Relaxed surfaces of Zr3GaN (Cmcm)

Miller indices refer to the conventional cell with roughly a = 3.4 Å, b = 11.4 Å, c = 8.9 Å. A slab's termination, or an adsorbate's site, needn't be the most stable one. Unless it was free, the lattice is the bulk crystal's, which may come from another functional.

A (130) slab (6 Ga, 6 N and 18 Zr atoms), relaxed in RPBE:
30
Lattice="7.7126 0 0 0 8.9426 0 0 0 21.3373" pbc="T T F"
Ga 2.096 6.707 7.44
Zr 7.539 4.83 7.849
Zr 7.539 8.584 7.849
Zr 4.985 6.707 7.988
N 5.437 0.031 8.191
Ga 1.002 2.236 8.188
N 5.437 4.44 8.191
Zr 3.31 0.458 8.52
Zr 3.31 4.013 8.52
Zr 5.905 2.236 8.758
Ga 7.631 6.707 9.881
Zr 2.742 6.707 10.225
Zr 5.438 4.963 10.579
Zr 5.438 8.45 10.579
N 3.168 0 10.669
N 3.168 4.471 10.669
Zr 0.899 0.492 10.759
Zr 0.899 3.979 10.759
Zr 3.594 2.236 11.112
Ga 6.418 2.236 11.456
Zr 0.432 6.707 12.579
Zr 3.026 4.93 12.818
Zr 3.026 8.484 12.818
N 0.9 4.503 13.146
Ga 5.334 6.707 13.15
N 0.9 8.911 13.146
Zr 1.352 2.236 13.349
Zr 6.51 0.359 13.488
Zr 6.51 4.113 13.488
Ga 4.241 2.236 13.897

A (130) slab with N added as an adsorbate (6 Ga, 7 N and 18 Zr atoms), relaxed in RPBE with the first 16 atoms held:
31
Lattice="7.7126 0 0 0 8.9426 0 0 0 21.3373" pbc="T T F"
Ga 2.096 6.707 6.19
Zr 7.539 4.83 6.599
Zr 7.539 8.584 6.599
Zr 4.985 6.707 6.738
N 5.437 0.031 6.941
Ga 1.002 2.236 6.938
N 5.437 4.44 6.941
Zr 3.31 0.458 7.27
Zr 3.31 4.013 7.27
Zr 5.905 2.236 7.508
Ga 7.631 6.707 8.631
Zr 2.742 6.707 8.975
Zr 5.438 4.963 9.329
Zr 5.438 8.45 9.329
N 3.168 0 9.419
N 3.168 4.471 9.419
Zr 0.9 0.492 9.521
Zr 0.9 3.979 9.521
Zr 3.591 2.236 9.794
Ga 6.421 2.235 10.188
Zr 0.428 6.707 11.334
Zr 3.057 4.919 11.579
Zr 3.057 8.494 11.579
N 0.924 4.529 11.868
Ga 5.335 6.707 11.922
N 0.924 8.884 11.868
Zr 1.308 2.235 12.175
Zr 6.6 0.454 12.405
Zr 6.599 4.016 12.405
Ga 4.093 2.237 12.546
N 7.182 2.235 13.254

A (001) slab (4 Ga, 4 N and 12 Zr atoms), relaxed in r2SCAN with the first 10 atoms held:
20
Lattice="3.3989 0 0 1.6994 5.7038 0 0 0 30.9027" pbc="T T F"
Zr 3.399 4.254 11.925
N 0 0 12.341
Zr 1.699 1.45 12.758
Ga 3.399 2.884 14.554
Zr 1.699 5.123 14.554
Zr 1.699 1.45 16.349
N 0 0 16.766
Zr 3.399 4.254 17.183
Zr 3.399 0.581 18.978
Ga 1.699 2.82 18.978
Zr 1.699 1.491 7.586
N 3.399 0.07 7.854
Zr 3.399 4.322 8.314
Zr 3.399 0.603 10.142
Ga 1.699 2.861 10.104
Zr 3.399 4.265 20.761
N 1.699 5.7 21.171
Zr 1.699 1.485 21.624
Zr 1.699 5.15 23.297
Ga 3.399 2.878 23.461
